Relaxed crystal structures

CoGa3 (P42/mnm), relaxed in revTPSS:
{"group": "P4_2/mnm", "cell": {"a": 6.165, "c": 6.329}, "sites": [["Co", "4f", 0.1522, 0.1522, 0], ["Ga", "4c", 0, 0.5, 0], ["Ga", "8j", 0.3475, 0.3475, 0.2544]]}

Co5Ga (P-62m), relaxed in r2SCAN:
{"group": "P-62m", "cell": {"a": 4.334, "c": 4.101}, "sites": [["Ga", "1a", 0, 0, 0], ["Co", "2c", "1/3", "2/3", 0], ["Co", "3g", 0.3339, 0, 0.5]]}

Nb2Ga3 (Fdd2), relaxed in r2SCAN:
{"group": "Fdd2", "cell": {"a": 9.064, "b": 13.188, "c": 5.337}, "sites": [["Nb", "16b", 0.0648, 0.1964, 0], ["Ga", "8a", 0, 0, 0.1196], ["Ga", "16b", 0.0662, 0.1144, 0.5166]]}

Nb2Ga3 (P4/m), relaxed in r2SCAN:
{"group": "P4/m", "cell": {"a": 6.386, "c": 3.981}, "sites": [["Ga", "1a", 0, 0, 0], ["Nb", "4j", 0.1973, 0.3624, 0], ["Ga", "1d", 0.5, 0.5, 0.5], ["Ga", "4k", 0.3237, 0.1024, 0.5]]}

Nb5Ga3 (I4/mcm), relaxed in revTPSS:
{"group": "I4/mcm", "cell": {"a": 10.258, "c": 5.031}, "sites": [["Nb", "4b", 0, 0.5, 0.25], ["Nb", "16k", 0.0763, 0.2208, 0], ["Ga", "4a", 0, 0, 0.25], ["Ga", "8h", 0.1652, 0.6652, 0]]}
